Relaxed structures from a DFT study of a Si dangling bond (backed by two O and one Si) near the interface of SiO2 on Si(110)

They can include metastable forms and reference structures, such as a clean host or a free molecule. Learned potentials proposed many of the starting structures, and made any amorphous part.

A reaction's end (ClH6O73Si152, net moment 1 μB), relaxed in r2SCAN:
232
Lattice="10.8886 0 0 0 11.5491 0 -0.1241 0.8352 31.0585" pbc="T T T"
Si 1.51 4.08 0.531
Si 1.502 0.301 0.605
Si 7.926 2.14 0.625
Si 2.856 6.024 0.684
Si 7.955 6.067 0.65
Si 1.431 7.882 0.653
Si 2.723 9.852 0.69
Si 6.622 0.196 0.833
Si 2.902 2.189 0.761
Si 6.674 4.115 0.848
Si 6.683 8.023 0.848
Si 8.066 9.916 0.806
Si 9.505 2.184 2.427
Si 0.026 4.102 2.43
Si 9.523 6.03 2.448
Si 0.016 0.284 2.484
Si 0 7.947 2.54
Si 9.544 9.895 2.614
Si 4.069 6.032 2.696
Si 3.992 9.872 2.68
Si 5.343 0.239 2.761
Si 4.051 2.197 2.781
Si 5.398 4.108 2.777
Si 5.382 7.984 2.768
Si 8.188 2.185 4.441
Si 1.299 0.271 4.495
Si 1.292 4.117 4.464
Si 8.193 6.034 4.451
Si 1.304 7.955 4.519
Si 8.186 9.89 4.547
Si 6.822 0.261 4.567
Si 2.639 2.196 4.61
Si 6.841 4.112 4.586
Si 2.658 6.034 4.554
Si 6.833 7.962 4.588
Si 2.642 9.888 4.569
Si -0.025 0.268 6.443
Si 9.508 2.189 6.406
Si 10.857 4.12 6.413
Si 4.068 6.036 6.45
Si 9.505 6.045 6.417
Si 5.434 0.27 6.47
Si 4.067 2.197 6.479
Si 5.443 4.116 6.478
Si -0.025 7.962 6.457
Si 5.434 7.963 6.481
Si 4.066 9.892 6.457
Si 9.516 9.891 6.475
Si 8.15 2.195 8.341
Si 1.349 4.121 8.338
Si 8.146 6.049 8.348
Si 1.358 0.27 8.362
Si 6.788 0.271 8.391
Si 2.714 2.198 8.392
Si 6.793 4.12 8.396
Si 2.718 6.042 8.374
Si 1.36 7.967 8.369
Si 6.784 7.97 8.408
Si 2.72 9.894 8.391
Si 8.145 9.894 8.383
Si 4.073 2.199 10.31
Si 9.522 2.196 10.262
Si -0.011 4.127 10.262
Si 5.436 4.123 10.315
Si 4.08 6.048 10.298
Si 9.52 6.054 10.264
Si 0.003 7.973 10.295
Si 5.436 7.975 10.338
Si 4.076 9.898 10.324
Si 9.527 9.894 10.285
Si -0.004 11.82 10.288
Si 5.433 11.823 10.314
Si 2.704 2.201 12.218
Si 8.163 2.197 12.189
Si 1.356 4.136 12.184
Si 6.808 4.129 12.224
Si 2.725 6.055 12.214
Si 8.163 6.059 12.191
Si 1.365 7.979 12.228
Si 8.175 9.899 12.204
Si 1.356 11.818 12.221
Si 6.807 11.815 12.223
Si 6.803 7.987 12.264
Si 2.727 9.903 12.258
Si 4.098 2.189 14.109
Si 9.554 2.2 14.084
Si -0.004 4.136 14.099
Si 5.441 4.119 14.142
Si 4.107 6.073 14.125
Si 9.523 6.069 14.104
Si 9.53 9.894 14.122
Si 0.005 11.82 14.15
Si 5.451 11.83 14.15
Si 0.007 7.981 14.152
Si 5.444 7.997 14.208
Si 4.069 9.911 14.212
Si 1.473 4.119 15.929
Si 2.782 2.18 16.037
Si 8.262 2.211 16.023
Si 6.829 4.101 16.041
Si 2.734 6.075 16.019
Si 8.115 6.062 15.985
Si 8.117 9.905 15.995
Si 6.847 11.87 16.047
Si 1.321 7.982 16.117
Si 1.349 11.855 16.096
Si 6.739 7.993 16.193
Si 2.698 9.906 16.162
Si 0.201 4.185 17.837
Si 9.537 5.94 17.818
Si 9.666 2.329 17.944
Si 4.064 5.99 17.949
Si 9.414 10.001 17.912
Si 4.134 2.206 17.966
Si 5.491 4.119 17.984
Si 10.698 7.988 17.96
Si -0.009 11.817 18.043
Si 5.496 11.848 17.966
Si 4.067 10.019 18.114
Si 5.312 7.948 18.17
O 8.615 5.511 19.123
H 3.25 2.196 19.17
O 8.633 2.765 19.161
O 8.383 10.23 19.172
O 1.055 4.293 19.26
O 3.151 5.906 19.318
O 6.393 4.125 19.372
O 0.889 11.539 19.399
O 6.312 11.794 19.399
O 3.302 10.491 19.513
O 6.065 7.643 19.625
Si 7.973 4.144 19.719
Si 1.946 5.283 20.183
Si 0.524 7.944 20.158
Si 7.367 10.891 20.227
Si 1.911 10.686 20.326
O 1.447 9.167 20.64
O 1.063 6.529 20.727
Cl 9.603 8.302 21.025
Si 6.082 8.191 21.145
O 6.665 9.7 21.074
O 8.262 4.157 21.283
O 8.071 11.884 21.291
O 2.496 4.476 21.452
O 1.991 11.446 21.737
O 4.593 8.271 21.8
O 6.905 7.208 22.163
O 3.101 2.081 22.405
O 4.943 3.972 22.37
H 10.316 10.67 22.354
Si 3.351 3.672 22.534
Si 7.681 0.813 22.788
O 6.573 1.981 22.772
Si 8.705 4.575 22.762
O 9.125 6.132 22.909
Si 2.081 0.957 22.957
O 9.965 3.696 23.233
O 0.691 1.658 23.407
Si 6.062 3.375 23.394
Si 8.025 7.243 23.356
Si 4.386 8.351 23.407
O 9.003 1.273 23.567
O 7.358 4.309 23.638
O 8.337 8.83 23.575
O 6.999 11.151 23.575
O 3.107 9.247 23.777
Si 10.201 2.268 23.962
O 4.093 6.862 23.999
O 2.914 4.055 24.056
O 5.728 8.971 24.085
Si 7.155 9.72 24.261
O 2.652 11.752 24.275
H 0.291 9.223 24.625
O 0.723 10.078 24.682
O 5.308 3.231 24.831
Si 2.327 10.245 24.787
O 7.73 6.795 24.908
Si 3.872 3.786 25.346
Si 3.587 6.686 25.534
O 10.127 2.51 25.571
O 1.981 6.938 25.633
O 7.511 9.962 25.816
O 10.255 7.126 25.892
O 9.06 4.85 26.137
O 3.991 5.221 26.096
Si 8.78 6.441 26.094
H 6.562 0.734 26.349
O 3.228 2.672 26.304
O 2.827 9.999 26.313
O 4.343 7.833 26.375
Si 9.458 3.404 26.744
Si 0.771 7.006 26.701
Si 6.694 10.916 26.852
Si 4.025 9.246 27.099
O 5.25 10.267 27.071
O 8.119 2.763 27.406
O 8.153 7.018 27.462
O 1.36 1.279 27.573
Si 2.631 2.258 27.733
O 0.849 5.724 27.656
O 0.965 8.274 27.671
O 10.464 3.546 28.008
O 7.445 10.907 28.284
O 9.85 12.017 28.347
O 2.161 3.605 28.51
O 9.649 9.417 28.503
O 3.726 1.462 28.625
Si 0.777 4.438 28.608
O 3.795 8.825 28.65
O 7.37 4.924 28.712
Si 0.528 12.098 28.746
O 5.919 2.813 28.849
Si 7.443 3.325 28.769
Si 7.408 6.523 28.798
Si 0.325 9.156 28.845
O 5.898 7.113 28.864
O 1.09 10.585 28.912
Si 8.914 10.807 28.896
Si 4.742 7.95 29.639
Si 4.793 2.035 29.693
O 8.294 2.883 30.09
O 8.286 6.956 30.102
O 0.668 1.31 30.172
O 0.543 4.856 30.154
O 0.456 8.482 30.308
O 3.771 6.938 30.451
O 8.867 10.883 30.506
O 5.513 0.872 30.554
O 5.498 8.968 30.641
H 3.539 10.691 30.605
O 4.001 3.023 30.701
H 5.596 5.012 30.771

A reaction's end (ClH6O73Si152, net moment 1 μB), relaxed in r2SCAN:
232
Lattice="10.8886 0 0 0 11.5491 0 -0.1241 0.8352 31.0585" pbc="T T T"
Si 1.51 4.059 0.526
Si 1.538 0.293 0.608
Si 7.945 2.125 0.62
Si 7.967 6.058 0.632
Si 1.446 7.873 0.631
Si 2.85 5.998 0.705
Si 2.745 9.837 0.686
Si 6.631 0.187 0.827
Si 2.923 2.186 0.766
Si 6.693 4.101 0.838
Si 6.693 8.01 0.832
Si 8.078 9.909 0.79
Si 9.513 2.165 2.425
Si 0.028 4.084 2.423
Si 9.531 6.016 2.434
Si 0.027 0.267 2.473
Si 0.009 7.933 2.521
Si 9.55 9.879 2.606
Si 4.074 6.02 2.706
Si 4.004 9.859 2.678
Si 5.353 0.227 2.755
Si 4.068 2.19 2.783
Si 5.412 4.101 2.768
Si 5.394 7.972 2.757
Si 8.192 2.17 4.435
Si 8.2 6.021 4.44
Si 1.305 0.256 4.487
Si 1.297 4.103 4.457
Si 1.307 7.941 4.507
Si 8.192 9.875 4.542
Si 6.828 0.245 4.562
Si 2.645 2.183 4.604
Si 6.848 4.1 4.581
Si 2.661 6.021 4.559
Si 6.839 7.947 4.581
Si 2.646 9.872 4.563
Si -0.023 0.253 6.435
Si 9.51 2.174 6.399
Si 10.859 4.105 6.406
Si 9.508 6.03 6.409
Si -0.023 7.948 6.448
Si 5.434 0.254 6.461
Si 4.068 2.181 6.476
Si 5.444 4.101 6.472
Si 4.07 6.021 6.452
Si 5.436 7.948 6.475
Si 4.066 9.876 6.451
Si 9.518 9.876 6.474
Si 8.148 2.179 8.332
Si 1.348 4.105 8.333
Si 8.143 6.032 8.339
Si 1.355 0.254 8.357
Si 6.786 0.254 8.381
Si 2.711 2.182 8.388
Si 6.79 4.103 8.392
Si 2.716 6.027 8.374
Si 1.357 7.951 8.363
Si 6.783 7.954 8.403
Si 2.717 9.877 8.383
Si 8.145 9.878 8.384
Si 4.067 2.181 10.308
Si 9.516 2.179 10.252
Si -0.016 4.111 10.256
Si 5.429 4.106 10.311
Si 4.074 6.033 10.298
Si 9.513 6.037 10.257
Si -0.004 7.955 10.289
Si 5.432 7.959 10.333
Si 4.07 9.879 10.317
Si 9.521 9.876 10.293
Si -0.01 11.802 10.282
Si 5.427 11.805 10.299
Si 2.693 2.183 12.215
Si 8.151 2.18 12.173
Si 1.349 4.12 12.18
Si 6.797 4.111 12.222
Si 2.717 6.039 12.214
Si 8.154 6.039 12.184
Si 1.351 7.96 12.226
Si 2.714 9.883 12.247
Si 8.168 9.88 12.219
Si 1.345 11.799 12.217
Si 6.799 11.795 12.205
Si 6.795 7.969 12.263
Si 4.083 2.17 14.109
Si 9.545 2.186 14.062
Si -0.01 4.117 14.094
Si 5.427 4.1 14.143
Si 9.512 6.049 14.097
Si 4.095 6.055 14.128
Si -0.012 11.802 14.143
Si 5.433 11.807 14.12
Si -0.006 7.96 14.155
Si 5.431 7.98 14.205
Si 4.048 9.888 14.202
Si 9.515 9.872 14.151
Si 1.463 4.096 15.931
Si 2.773 2.155 16.043
Si 8.25 2.196 15.994
Si 6.81 4.083 16.045
Si 8.095 6.045 15.972
Si 2.717 6.057 16.019
Si 8.106 9.887 16.043
Si 6.84 11.853 15.998
Si 1.288 7.952 16.132
Si 2.658 9.881 16.141
Si 1.326 11.837 16.089
Si 6.721 7.975 16.194
Si 0.178 4.172 17.831
Si 9.511 5.924 17.804
Si 9.654 2.302 17.911
Si 5.496 11.806 17.9
Si 4.138 2.171 17.97
Si 5.47 4.1 17.996
Si 4.036 5.97 17.957
Si 10.675 7.951 18.007
Si 9.419 9.953 17.969
Si -0.024 11.792 18.044
Si 4.04 10.005 18.069
Si 5.269 7.939 18.151
O 8.583 2.737 19.095
O 8.576 5.497 19.104
H 3.257 2.145 19.177
O 1.012 4.3 19.264
O 3.115 5.901 19.321
O 8.513 10.091 19.348
O 6.391 11.669 19.276
O 6.369 4.108 19.394
O 0.901 11.55 19.39
O 3.316 10.492 19.485
O 5.992 7.694 19.635
Si 7.96 4.113 19.686
Si 1.906 5.286 20.19
Si 7.397 10.854 20.229
Si 0.415 7.941 20.263
Si 1.923 10.674 20.298
O 1.459 9.147 20.569
O 1.038 6.521 20.772
O 6.665 9.712 21.125
O 8.339 4.091 21.235
Si 6 8.236 21.15
O 7.998 11.959 21.241
O 2.465 4.455 21.441
O 2.038 11.45 21.707
O 4.52 8.369 21.814
O 6.791 7.213 22.16
O 4.932 4.031 22.344
O 3.135 2.087 22.4
Cl 10.325 10.309 22.401
Si 3.349 3.685 22.519
Si 7.665 0.893 22.742
Si 8.741 4.619 22.686
O 9.081 6.216 22.745
O 6.517 2.018 22.753
Si 2.09 0.973 22.924
H 9.309 9.564 22.865
O 10.024 3.823 23.239
O 0.686 1.695 23.33
Si 7.936 7.21 23.314
Si 6.065 3.439 23.354
Si 4.315 8.417 23.423
O 8.975 1.439 23.48
O 7.379 4.366 23.547
O 8.237 8.82 23.527
O 7.069 11.203 23.563
O 3.046 9.295 23.85
Si 10.223 2.355 23.91
O 2.921 4.061 24.045
O 4.074 6.91 23.986
O 5.664 9.057 24.091
Si 7.093 9.776 24.257
O 2.606 11.784 24.271
H 0.225 10.029 24.357
O 5.349 3.312 24.808
O 7.72 6.774 24.865
Si 2.35 10.311 24.914
O 0.788 9.986 25.143
Si 3.895 3.812 25.327
O 10.151 2.537 25.528
Si 3.553 6.698 25.515
O 1.949 6.914 25.595
O 7.503 9.985 25.797
O 10.218 7.119 25.886
O 9.023 4.839 26.119
O 3.989 5.245 26.077
Si 8.757 6.432 26.08
O 3.292 2.675 26.282
H 6.355 12.202 26.338
O 4.296 7.838 26.371
O 3.003 10.147 26.388
Si 9.472 3.404 26.721
Si 0.749 7.038 26.666
Si 6.69 10.888 26.891
Si 4.054 9.213 27.179
O 5.391 10.065 27.305
O 8.152 2.736 27.398
O 8.096 7.019 27.427
O 1.408 1.301 27.546
O 0.986 8.305 27.627
Si 2.671 2.288 27.708
O 0.828 5.772 27.657
O 10.491 3.562 27.97
O 7.533 11.034 28.25
O 9.922 12.06 28.358
O 2.19 3.648 28.453
O 9.685 9.458 28.488
O 3.751 1.486 28.613
Si 0.796 4.464 28.577
O 7.423 4.904 28.699
O 3.731 8.728 28.694
Si 0.601 12.117 28.733
Si 7.48 3.305 28.763
Si 7.401 6.503 28.784
Si 0.362 9.177 28.814
O 5.95 2.813 28.851
O 5.875 7.051 28.868
O 1.145 10.598 28.895
Si 8.976 10.858 28.894
Si 4.814 2.046 29.691
Si 4.733 7.888 29.662
O 8.325 2.862 30.087
O 0.564 4.84 30.136
O 8.284 6.96 30.077
O 0.751 1.328 30.157
O 0.488 8.489 30.273
O 5.519 0.871 30.548
O 3.799 6.869 30.501
O 8.896 10.903 30.503
O 5.504 8.932 30.625
H 3.565 10.682 30.605
O 4.014 3.03 30.695
H 5.621 4.987 30.757

A reaction's end (ClH6O73Si152, net moment 1 μB), relaxed in r2SCAN:
232
Lattice="10.8886 0 0 0 11.5491 0 -0.1241 0.8352 31.0585" pbc="T T T"
Si 1.509 4.073 0.518
Si 1.51 0.295 0.595
Si 7.929 2.131 0.62
Si 7.958 6.061 0.637
Si 1.435 7.877 0.631
Si 2.855 6.014 0.68
Si 2.728 9.845 0.677
Si 6.622 0.189 0.824
Si 2.904 2.186 0.753
Si 6.678 4.108 0.837
Si 6.685 8.016 0.833
Si 8.069 9.911 0.792
Si 9.508 2.177 2.419
Si 0.027 4.096 2.418
Si 9.526 6.025 2.435
Si 0.019 0.277 2.472
Si 0.003 7.941 2.522
Si 9.546 9.889 2.602
Si 4.071 6.027 2.689
Si 3.995 9.867 2.669
Si 5.345 0.233 2.752
Si 4.055 2.193 2.771
Si 5.402 4.104 2.766
Si 5.386 7.98 2.755
Si 8.191 2.18 4.431
Si 8.196 6.03 4.438
Si 1.303 0.267 4.483
Si 1.295 4.113 4.451
Si 2.66 6.031 4.545
Si 1.306 7.951 4.503
Si 8.189 9.886 4.535
Si 6.825 0.256 4.557
Si 2.642 2.192 4.599
Si 6.845 4.108 4.575
Si 6.836 7.958 4.576
Si 2.644 9.883 4.558
Si -0.021 0.265 6.431
Si 9.512 2.186 6.395
Si 10.86 4.117 6.401
Si 4.072 6.033 6.44
Si 9.509 6.041 6.404
Si -0.021 7.959 6.444
Si 4.069 9.888 6.445
Si 5.437 0.267 6.458
Si 4.071 2.194 6.468
Si 5.446 4.113 6.467
Si 5.437 7.96 6.469
Si 9.52 9.888 6.463
Si 1.362 0.268 8.35
Si 8.154 2.192 8.33
Si 1.353 4.119 8.325
Si 8.149 6.046 8.336
Si 6.792 0.268 8.379
Si 2.717 2.196 8.381
Si 6.797 4.117 8.384
Si 2.722 6.04 8.364
Si 1.364 7.965 8.357
Si 6.788 7.968 8.396
Si 2.724 9.892 8.38
Si 8.149 9.891 8.371
Si 9.526 2.194 10.249
Si -0.007 4.126 10.249
Si 4.078 2.198 10.299
Si 5.441 4.122 10.303
Si 4.085 6.047 10.287
Si 9.524 6.053 10.252
Si 0.007 7.972 10.284
Si 5.441 7.974 10.326
Si 4.08 9.896 10.313
Si 9.531 9.893 10.273
Si 0 11.819 10.276
Si 5.437 11.822 10.302
Si 2.709 2.201 12.206
Si 8.167 2.196 12.176
Si 1.361 4.136 12.17
Si 6.813 4.128 12.213
Si 2.73 6.054 12.203
Si 8.168 6.059 12.179
Si 1.37 7.978 12.217
Si 2.731 9.902 12.247
Si 8.179 9.898 12.192
Si 1.361 11.817 12.208
Si 6.812 11.814 12.21
Si 6.807 7.986 12.252
Si 4.102 2.189 14.097
Si 9.561 2.201 14.069
Si 0.002 4.136 14.085
Si 5.445 4.119 14.13
Si 4.111 6.073 14.114
Si 9.529 6.069 14.093
Si 0.013 7.981 14.143
Si 9.535 9.893 14.109
Si 0.01 11.819 14.137
Si 5.455 11.83 14.136
Si 5.448 7.997 14.196
Si 4.073 9.91 14.203
Si 1.478 4.118 15.915
Si 2.788 2.18 16.026
Si 8.269 2.213 16.007
Si 6.833 4.102 16.028
Si 2.738 6.076 16.009
Si 8.118 6.063 15.972
Si 8.12 9.903 15.979
Si 6.857 11.872 16.029
Si 1.327 7.983 16.111
Si 1.354 11.855 16.083
Si 6.74 7.993 16.181
Si 2.705 9.909 16.156
Si 0.204 4.181 17.821
Si 9.54 5.937 17.804
Si 9.669 2.326 17.929
Si 4.067 5.993 17.939
Si 9.417 9.995 17.895
Si 4.144 2.208 17.953
Si 5.496 4.123 17.971
Si 10.698 7.984 17.951
Si -0.007 11.812 18.027
Si 5.516 11.857 17.951
Si 4.084 10.033 18.105
Si 5.314 7.952 18.161
O 8.636 2.766 19.144
O 8.622 5.514 19.114
H 3.262 2.194 19.159
O 1.059 4.285 19.243
O 8.388 10.21 19.16
O 3.151 5.904 19.307
O 6.399 4.129 19.359
O 0.891 11.524 19.383
O 6.337 11.805 19.383
O 3.332 10.537 19.503
O 6.07 7.643 19.614
Si 7.979 4.145 19.704
Si 0.544 7.944 20.144
Si 1.946 5.276 20.169
Si 7.378 10.886 20.212
Si 1.929 10.686 20.303
O 1.512 9.148 20.589
O 1.056 6.519 20.71
Si 6.086 8.193 21.133
Cl 9.675 8.382 21.086
O 6.663 9.704 21.057
O 8.273 4.154 21.267
O 8.098 11.864 21.281
O 2.493 4.465 21.436
O 1.956 11.427 21.731
O 4.599 8.273 21.789
O 6.916 7.215 22.147
O 4.942 3.954 22.342
O 3.096 2.065 22.377
Si 3.351 3.657 22.514
H 10.331 10.577 22.506
O 6.591 1.981 22.738
Si 8.706 4.578 22.746
Si 7.689 0.805 22.771
Si 2.076 0.949 22.942
O 9.127 6.135 22.889
O 9.959 3.691 23.222
Si 8.029 7.245 23.347
O 0.685 1.648 23.394
Si 6.066 3.367 23.366
Si 4.388 8.35 23.396
O 9.012 1.254 23.558
O 7.353 4.312 23.613
O 8.334 8.836 23.568
O 6.994 11.15 23.557
O 3.114 9.255 23.761
Si 10.198 2.267 23.953
O 2.919 4.034 24.036
O 4.097 6.859 23.982
O 5.726 8.97 24.081
H 0.232 9.791 24.064
Si 7.15 9.723 24.255
O 2.633 11.733 24.255
O 5.314 3.21 24.802
Si 2.335 10.227 24.799
O 7.723 6.79 24.891
O 0.754 9.895 24.866
Si 3.882 3.771 25.325
Si 3.586 6.672 25.516
O 10.126 2.504 25.561
O 1.984 6.908 25.61
O 7.513 9.978 25.805
O 10.242 7.093 25.879
O 9.026 4.83 26.118
O 4.01 5.207 26.067
Si 8.77 6.427 26.081
O 3.241 2.66 26.287
O 2.862 10.018 26.316
H 6.515 0.723 26.352
O 4.335 7.819 26.363
Si 9.454 3.398 26.735
Si 0.766 7.017 26.666
Si 6.691 10.911 26.857
Si 4.03 9.225 27.104
O 5.275 10.219 27.109
O 8.126 2.743 27.406
O 8.137 7.008 27.446
O 1.366 1.283 27.558
O 0.851 5.745 27.647
O 0.972 8.283 27.637
Si 2.636 2.262 27.718
O 10.469 3.558 27.988
O 7.461 10.925 28.277
O 9.863 12.02 28.34
O 2.167 3.615 28.481
O 9.657 9.418 28.492
O 3.726 1.465 28.615
Si 0.783 4.452 28.585
O 3.781 8.792 28.649
O 7.384 4.91 28.708
Si 0.541 12.098 28.733
O 5.924 2.807 28.844
Si 7.45 3.312 28.765
Si 7.408 6.51 28.787
Si 0.336 9.154 28.818
O 5.893 7.089 28.859
O 1.102 10.585 28.896
Si 8.928 10.81 28.888
Si 4.74 7.928 29.635
Si 4.794 2.034 29.686
O 8.3 2.869 30.086
O 0.55 4.852 30.138
O 8.287 6.952 30.088
O 0.684 1.308 30.16
O 0.472 8.476 30.28
O 5.509 0.869 30.548
O 3.779 6.915 30.456
O 8.877 10.882 30.499
O 5.499 8.955 30.626
H 3.546 10.687 30.595
O 4.001 3.024 30.691
H 5.601 5.001 30.761

A reaction's end (ClH6O73Si152, net moment 1 μB), relaxed in r2SCAN:
232
Lattice="10.8886 0 0 0 11.5491 0 -0.1241 0.8352 31.0585" pbc="T T T"
Si 1.524 4.067 0.524
Si 1.516 0.293 0.598
Si 7.941 2.134 0.607
Si 7.97 6.056 0.629
Si 2.921 2.178 0.75
Si 2.865 6.016 0.677
Si 1.441 7.874 0.655
Si 2.734 9.843 0.685
Si 6.638 0.188 0.821
Si 6.685 4.106 0.832
Si 6.701 8.013 0.842
Si 8.082 9.909 0.798
Si 9.514 2.174 2.415
Si 0.038 4.09 2.423
Si 9.532 6.017 2.434
Si 0.026 0.275 2.476
Si 0.007 7.935 2.537
Si 9.555 9.885 2.609
Si 5.356 0.229 2.748
Si 4.079 6.02 2.688
Si 4.004 9.861 2.673
Si 4.062 2.186 2.773
Si 5.41 4.098 2.764
Si 5.394 7.973 2.759
Si 8.195 2.173 4.431
Si 8.2 6.02 4.44
Si 1.307 0.26 4.489
Si 1.3 4.105 4.459
Si 2.666 6.022 4.547
Si 1.312 7.942 4.515
Si 8.193 9.878 4.542
Si 6.829 0.248 4.558
Si 2.648 2.184 4.601
Si 6.847 4.099 4.579
Si 6.84 7.949 4.582
Si 2.65 9.875 4.561
Si -0.021 0.254 6.437
Si 9.512 2.175 6.398
Si 10.862 4.106 6.407
Si 4.072 6.022 6.447
Si 9.509 6.03 6.41
Si 5.438 0.256 6.459
Si 4.071 2.182 6.475
Si 5.446 4.102 6.472
Si -0.021 7.948 6.452
Si 5.439 7.949 6.476
Si 4.069 9.878 6.45
Si 9.52 9.877 6.475
Si 8.151 2.179 8.333
Si 1.35 4.105 8.335
Si 8.146 6.032 8.342
Si 1.357 0.254 8.359
Si 6.789 0.255 8.381
Si 2.714 2.182 8.388
Si 6.792 4.104 8.393
Si 2.719 6.027 8.371
Si 1.359 7.951 8.367
Si 6.785 7.954 8.404
Si 2.719 9.878 8.383
Si 8.147 9.878 8.386
Si 4.069 2.181 10.308
Si 9.519 2.179 10.255
Si -0.013 4.111 10.259
Si 5.431 4.106 10.312
Si 4.076 6.032 10.299
Si 9.515 6.036 10.261
Si -0.001 7.954 10.294
Si 5.434 7.958 10.334
Si 4.072 9.879 10.317
Si 9.524 9.876 10.297
Si -0.008 11.802 10.286
Si 5.43 11.804 10.299
Si 2.697 2.182 12.216
Si 8.154 2.179 12.178
Si 1.351 4.119 12.184
Si 6.798 4.11 12.225
Si 2.72 6.038 12.217
Si 8.156 6.038 12.188
Si 1.353 7.959 12.231
Si 2.716 9.881 12.248
Si 8.171 9.879 12.224
Si 1.348 11.797 12.221
Si 6.801 11.794 12.205
Si 6.797 7.967 12.263
Si 4.086 2.169 14.11
Si 9.547 2.184 14.069
Si -0.008 4.117 14.1
Si 5.431 4.1 14.148
Si 9.513 6.046 14.103
Si 4.095 6.054 14.135
Si -0.01 11.799 14.148
Si 5.435 11.806 14.119
Si -0.005 7.957 14.161
Si 5.435 7.978 14.204
Si 4.051 9.885 14.203
Si 9.517 9.871 14.159
Si 1.463 4.098 15.938
Si 2.77 2.156 16.04
Si 8.255 2.192 16.005
Si 8.106 6.041 15.985
Si 2.718 6.059 16.03
Si 6.841 11.851 15.997
Si 6.817 4.081 16.05
Si 1.281 7.95 16.143
Si 2.658 9.873 16.139
Si 8.109 9.886 16.053
Si 1.33 11.833 16.093
Si 6.729 7.97 16.189
Si 0.186 4.173 17.847
Si 9.518 5.926 17.827
Si 9.663 2.301 17.926
Si 5.48 11.799 17.886
Si 4.132 2.168 17.965
Si 5.473 4.091 17.998
Si 4.043 5.966 17.966
Si 10.676 7.959 18.035
Si 9.415 9.962 17.987
Si 5.287 7.93 18.147
Si 4.04 9.986 18.065
Si -0.013 11.788 18.052
O 8.594 2.733 19.112
O 8.581 5.488 19.123
H 3.251 2.141 19.172
O 1.029 4.294 19.276
O 3.13 5.894 19.336
O 6.369 11.67 19.26
O 6.371 4.096 19.394
O 8.514 10.134 19.366
O 0.913 11.529 19.394
O 3.311 10.457 19.478
O 6.048 7.688 19.611
Si 7.959 4.105 19.701
Si 1.921 5.28 20.205
Si 7.369 10.875 20.235
Si 0.427 7.94 20.291
Si 1.932 10.66 20.313
O 1.478 9.135 20.623
O 1.051 6.514 20.785
Si 6.051 8.215 21.134
O 6.643 9.722 21.115
O 7.92 12.01 21.24
O 8.314 4.082 21.256
O 2.479 4.452 21.461
O 2.117 11.47 21.695
O 4.561 8.287 21.793
O 6.871 7.213 22.133
Cl 10.187 10.469 22.155
O 4.941 4.048 22.392
O 3.15 2.104 22.468
Si 3.358 3.704 22.559
Si 8.746 4.614 22.699
O 9.127 6.198 22.745
Si 7.64 0.889 22.769
O 6.49 2.013 22.829
Si 2.09 0.976 22.92
O 10.032 3.811 23.24
O 0.683 1.687 23.323
Si 8.013 7.242 23.3
H -0.088 10.156 23.276
Si 6.07 3.45 23.405
Si 4.379 8.372 23.399
O 8.96 1.44 23.49
O 8.311 8.816 23.539
O 7.399 4.357 23.584
O 7.062 11.19 23.585
O 3.099 9.262 23.794
Si 10.218 2.342 23.906
O 4.105 6.885 24.007
O 2.922 4.098 24.081
O 5.716 9.02 24.056
Si 7.161 9.738 24.227
O 2.556 11.747 24.271
O 0.711 9.983 24.744
Si 2.33 10.246 24.815
O 5.348 3.345 24.862
O 7.78 6.758 24.851
H 0.309 9.218 25.168
Si 3.886 3.832 25.367
O 10.16 2.523 25.53
Si 3.596 6.715 25.541
O 1.989 6.965 25.636
O 7.514 9.942 25.794
O 10.272 7.142 25.899
O 9.1 4.854 26.132
O 3.98 5.26 26.134
Si 8.797 6.438 26.071
H 6.609 0.734 26.317
O 3.262 2.685 26.302
O 2.825 10.021 26.338
O 4.356 7.87 26.367
Si 9.488 3.398 26.719
Si 0.787 6.994 26.712
Si 6.717 10.917 26.827
Si 4.043 9.272 27.107
O 5.256 10.304 27.055
O 8.146 2.761 27.382
O 8.137 7.015 27.424
O 1.386 1.271 27.561
Si 2.656 2.252 27.724
O 0.869 5.71 27.655
O 0.975 8.273 27.67
O 10.493 3.526 27.987
O 7.466 10.902 28.26
O 9.871 12.012 28.332
O 2.183 3.593 28.508
O 9.664 9.414 28.49
O 3.748 1.449 28.611
Si 0.796 4.419 28.604
Si 7.462 3.319 28.746
O 7.378 4.918 28.682
O 3.816 8.841 28.652
Si 0.548 12.096 28.736
O 5.941 2.798 28.829
Si 7.41 6.516 28.771
O 5.899 7.106 28.847
Si 0.336 9.153 28.85
O 1.104 10.58 28.905
Si 8.929 10.806 28.885
Si 4.755 7.947 29.634
Si 4.816 2.023 29.68
O 8.312 2.883 30.07
O 0.553 4.838 30.146
O 8.292 6.949 30.074
O 0.685 1.307 30.161
O 0.462 8.477 30.308
O 3.776 6.939 30.439
O 5.535 0.858 30.538
O 8.877 10.88 30.493
O 5.519 8.96 30.633
H 3.548 10.68 30.599
O 4.021 3.008 30.689
H 5.607 5.003 30.755
